Relaxed point defects in MgSe (Fm-3m)

Each is one defect in a periodic cell, named by the atoms that it adds and removes. Nearby atoms may have rearranged, and its site needn't be the most stable one. Unless it was free, the lattice is the bulk crystal's, which may come from another functional.

One interstitial H atom (HMg16Se16, net moment 1 μB), relaxed in r2SCAN with the lattice free:
33
Lattice="5.5519 -5.4504 -5.552 5.4775 5.4504 5.4775 5.4775 -5.4504 5.4775" pbc="T T T"
Se 8.307 -8.175 -2.767
Se 8.307 -2.726 -2.767
Mg 8.272 -5.451 -2.72
Se 2.788 -2.689 -2.734
Se 11.012 -8.176 -0.062
Se 11.012 -2.725 -0.062
Se 8.252 -5.451 -0.018
Se 5.501 -2.689 -0.021
Mg 8.262 -2.725 -0.018
Mg 5.538 0 0.025
Se 8.262 0 -0.007
Mg 10.964 0 -0.028
Se 2.588 0 0.179
Se 11.183 -5.451 2.539
Mg 11.03 -8.165 2.691
Se 5.502 -5.451 2.73
Mg 8.22 -5.451 2.707
Se 8.266 -2.762 2.743
Mg 5.503 -2.725 2.741
Mg 11.03 -2.736 2.691
Se 5.515 0 2.743
Mg 8.271 0 2.746
Se 10.982 0 2.74
Mg 5.503 2.725 2.741
H 9.636 -5.451 4.086
Mg 5.494 0 5.439
Se 10.979 -2.762 5.456
Mg 8.213 -2.736 5.509
Mg 13.74 -2.725 5.459
Se 8.263 0 5.459
Mg 10.976 0 5.451
Mg 8.213 2.736 5.509
Mg 8.283 0 8.228
